Relaxed surfaces of Y17Zr20N40 (R-3m)

Miller indices refer to the conventional cell with roughly a = 6.6 Å, c = 82.0 Å. A slab's termination, or an adsorbate's site, needn't be the most stable one. Unless it was free, the lattice is the bulk crystal's, which may come from another functional.

A (10-14) slab (80 N, 34 Y and 40 Zr atoms), relaxed in r2SCAN:
154
Lattice="6.6549 0 0 0 28.5141 0 0 0 26.4588" pbc="T T F"
N 1.668 6.843 7.763
N 4.988 6.847 7.768
Zr 1.664 13.954 7.843
N 3.326 1.361 7.9
Zr 0.004 7.917 8.182
Zr 3.325 7.927 8.177
N 0.171 15.179 8.369
N 3.156 15.179 8.368
Y 0.003 22.313 8.421
Y 3.327 22.374 8.415
N 6.653 0.91 8.499
Zr 1.667 2.103 8.675
Zr 4.984 2.105 8.675
N 1.663 9.577 8.836
N 4.992 9.613 8.789
Y 4.991 16.644 8.767
Y 1.663 16.875 8.903
N 5 23.745 9.011
N 1.658 23.751 9.011
Y 3.344 11.14 9.144
Y 6.639 11.136 9.143
N 0 3.859 9.213
N 3.328 3.805 9.411
Y 1.674 5.333 9.467
Y 4.982 5.337 9.468
N 3.365 18.348 9.497
N 6.616 18.348 9.495
N 1.664 12.929 9.699
Zr 0 25.27 9.787
Zr 3.326 25.44 9.802
N 4.991 12.825 9.934
Zr 4.989 19.729 10.053
Zr 1.668 19.799 10.1
N 1.591 26.521 10.228
N 5.063 26.521 10.226
N 3.336 7.347 10.266
N 6.647 7.342 10.269
Zr 3.383 14.306 10.431
Zr 6.599 14.306 10.431
Y 6.653 28.506 10.518
N 0.007 21.305 10.598
N 3.322 21.307 10.592
N 1.581 1.771 10.8
N 5.072 1.771 10.8
Zr 1.667 8.792 10.851
Zr 4.988 8.77 10.858
N 1.664 15.819 11.048
N 4.991 15.794 10.965
Y 1.671 22.897 11.248
Y 4.985 22.884 11.238
Zr 3.326 2.78 11.366
Zr 6.654 3.073 11.376
N 0.009 10.268 11.4
N 3.32 10.268 11.398
Y 3.34 17.413 11.676
Y 6.643 17.414 11.676
N 6.653 24.495 11.745
N 3.329 24.558 11.699
N 1.644 4.746 11.942
N 5.012 4.746 11.944
Y 1.664 11.928 12.006
Y 4.991 11.893 12.042
N 1.665 19.122 12.187
N 4.991 19.11 12.194
Y 3.326 6.242 12.388
Y 0.002 6.293 12.398
Zr 1.677 26.253 12.424
Zr 4.977 26.251 12.422
N 3.33 13.582 12.58
N 6.653 13.581 12.579
Zr 3.335 20.553 12.809
Zr 6.649 20.558 12.808
N 6.654 27.379 12.854
N 1.664 8.047 12.998
N 4.992 8.045 12.985
N 3.328 27.269 13.001
Zr 1.664 15.05 13.228
Zr 4.991 15.018 13.231
N 0 2.799 13.458
N 1.664 22.023 13.474
N 4.991 22.02 13.461
N 3.327 2.689 13.605
Zr 0.007 9.514 13.649
Zr 3.322 9.509 13.651
N 0.002 16.485 13.879
N 3.326 16.486 13.879
Zr 1.65 3.816 14.036
Zr 5.004 3.814 14.035
Y 3.33 23.774 14.06
Y 6.654 23.825 14.071
N 4.992 10.945 14.272
N 1.664 10.957 14.265
Y 1.664 18.174 14.417
Y 4.992 18.139 14.452
N 1.684 25.321 14.515
N 4.971 25.322 14.517
N 3.326 5.572 14.714
N 0.001 5.509 14.76
Y 0.013 12.655 14.783
Y 3.315 12.653 14.783
N 3.336 19.799 15.059
N 6.647 19.799 15.061
Zr 3.327 26.994 15.083
Zr 6.654 27.288 15.093
Y 1.658 7.183 15.22
Y 4.999 7.171 15.211
N 4.992 14.249 15.411
N 1.664 14.273 15.494
Zr 1.661 21.297 15.601
Zr 4.994 21.275 15.608
N 1.745 28.296 15.658
N 4.909 28.297 15.659
Y 3.326 1.561 15.941
N 3.334 8.763 15.861
N 6.649 8.76 15.867
Zr 0.055 15.761 16.028
Zr 3.271 15.762 16.028
N 1.735 3.546 16.232
N 4.919 3.546 16.231
N 0.008 22.72 16.193
N 3.32 22.725 16.19
Zr 1.662 10.338 16.406
Zr 4.995 10.268 16.359
N 1.664 17.242 16.525
Zr 6.654 4.627 16.657
Zr 3.327 4.797 16.672
N 4.991 17.138 16.759
N 0.038 11.719 16.962
N 3.288 11.719 16.964
Y 1.655 24.73 16.99
Y 5.001 24.734 16.992
N 0.001 26.262 17.048
N 3.328 26.208 17.246
Y 0.017 18.928 17.315
Y 3.312 18.931 17.315
N 1.672 6.322 17.448
N 4.985 6.316 17.448
Y 4.991 13.193 17.556
N 4.991 20.49 17.623
Y 1.664 13.423 17.692
N 1.664 20.454 17.67
Zr 1.656 27.963 17.784
Zr 4.995 27.964 17.784
N 3.326 0.643 17.96
Y 0 7.693 18.044
Y 3.331 7.754 18.038
N 3.498 14.888 18.09
N 6.483 14.888 18.09
Zr 6.652 22.14 18.282
Zr 3.331 22.15 18.277
N 6.654 0.192 18.559
Zr 4.991 16.114 18.616
N 1.66 23.22 18.69
N 4.996 23.225 18.695

A (10-14) slab (80 N, 34 Y and 40 Zr atoms), relaxed in r2SCAN:
154
Lattice="6.6549 0 0 0 28.5141 0 0 0 26.4588" pbc="T T F"
N 4.981 6.876 7.728
Zr 1.662 13.92 7.843
N 3.322 1.418 7.891
N 4.992 20.879 8.016
Zr 3.436 8.037 8.306
Zr 6.538 8.029 8.31
Y 6.61 22.301 8.338
Y 3.396 22.354 8.333
N 0.17 15.151 8.361
N 3.154 15.151 8.362
N 6.65 0.948 8.488
Zr 1.663 2.141 8.687
Zr 4.979 2.134 8.68
N 1.658 9.47 8.745
Y 4.99 16.602 8.746
N 4.989 9.518 8.788
Y 1.662 16.847 8.894
N 1.681 23.849 8.998
N 5.006 23.796 9.015
N 0.024 3.902 9.218
Y 3.329 11.16 9.199
Y 6.65 11.158 9.196
N 3.324 3.843 9.427
Y 4.991 5.349 9.522
N 3.331 18.328 9.462
N 6.648 18.328 9.463
Y 1.687 5.308 9.658
N 1.662 12.907 9.714
Zr 4.986 19.828 9.712
Zr 0.004 25.272 9.738
Zr 3.307 25.439 9.759
N 4.99 12.813 9.93
Zr 1.665 19.773 10.101
N 5.066 26.55 10.21
N 1.587 26.555 10.225
N 3.341 7.321 10.267
N 6.637 7.32 10.271
Zr 3.381 14.29 10.427
Zr 6.597 14.29 10.427
Y 6.65 28.501 10.484
N 0.004 21.281 10.555
N 3.327 21.28 10.552
N 1.581 1.786 10.807
N 5.066 1.789 10.802
Zr 1.663 8.801 10.906
Zr 4.988 8.806 10.976
N 4.99 15.791 10.957
N 1.663 15.815 11.051
Y 1.676 22.902 11.175
Y 4.987 22.886 11.21
Zr 3.324 2.784 11.4
Zr 6.645 3.063 11.421
N 0.008 10.272 11.433
N 3.317 10.273 11.431
Y 3.362 17.431 11.647
Y 6.618 17.433 11.647
N 0.001 24.496 11.708
N 3.326 24.559 11.667
N 1.646 4.751 11.944
N 5.013 4.755 11.957
Y 1.663 11.933 11.994
Y 4.99 11.892 12.066
N 1.664 19.115 12.14
N 4.99 19.1 12.235
Y 3.335 6.267 12.449
Zr 1.673 26.25 12.384
Zr 4.977 26.251 12.368
Y 6.65 6.311 12.456
N 0.002 13.58 12.602
N 3.323 13.581 12.602
Zr 3.352 20.534 12.794
Zr 6.632 20.539 12.793
N 6.65 27.372 12.847
N 1.665 8.024 13.026
N 3.329 27.263 12.979
N 4.991 8.029 13.067
Zr 4.99 15.017 13.243
Zr 1.663 15.051 13.216
N 1.664 22.038 13.392
N 4.992 22.043 13.433
N 0.001 2.805 13.479
N 3.322 2.696 13.612
Zr 0.024 9.534 13.665
Zr 3.304 9.529 13.665
N 3.329 16.487 13.857
N 6.65 16.486 13.857
Y 0.008 23.8 14.01
Y 3.322 23.757 14.003
Zr 1.65 3.817 14.091
Zr 5 3.817 14.075
N 1.663 10.967 14.224
N 4.991 10.953 14.318
Y 1.662 18.176 14.392
Y 4.99 18.135 14.464
N 1.685 25.312 14.502
N 4.974 25.317 14.515
N 6.653 5.508 14.792
N 3.328 5.571 14.751
Y 0.035 12.637 14.811
Y 3.291 12.634 14.812
N 3.335 19.795 15.026
N 6.644 19.794 15.028
Zr 3.317 27.004 15.038
Zr 6.651 27.284 15.059
Y 1.66 7.181 15.248
Y 5.003 7.166 15.284
N 4.99 14.253 15.408
N 1.662 14.277 15.502
Zr 1.661 21.261 15.483
Zr 4.991 21.267 15.552
N 1.739 28.279 15.657
N 4.908 28.282 15.652
N 0 8.787 15.907
N 3.331 8.787 15.904
Y 3.323 1.566 15.975
Zr 0.054 15.777 16.032
Zr 3.27 15.777 16.032
N 1.739 3.518 16.249
N 4.915 3.512 16.234
N 0.013 22.746 16.191
N 3.31 22.748 16.188
Zr 4.993 10.294 16.358
N 1.662 17.255 16.529
Zr 6.634 4.628 16.7
Zr 3.331 4.795 16.721
Zr 1.659 10.24 16.747
N 4.989 17.161 16.745
Y 5.014 24.759 16.801
Y 1.664 24.718 16.937
N 0.004 11.739 16.996
N 3.321 11.739 16.996
N 6.651 26.224 17.032
N 3.351 26.165 17.241
Y 0.001 18.907 17.26
Y 3.323 18.909 17.263
N 1.678 6.272 17.444
N 5.009 6.218 17.461
Y 4.989 13.22 17.564
Y 1.662 13.465 17.713
N 1.662 20.549 17.671
N 4.985 20.598 17.714
Zr 1.652 27.933 17.778
Zr 4.99 27.926 17.772
N 3.323 0.605 17.971
Y 0.068 7.714 18.126
Y 3.283 7.766 18.121
N 3.497 14.916 18.097
N 6.482 14.916 18.097
Zr 3.211 22.038 18.149
Zr 0.108 22.031 18.153
N 1.664 9.188 18.443
N 6.65 0.135 18.568
Zr 4.989 16.147 18.616
N 1.654 23.192 18.731
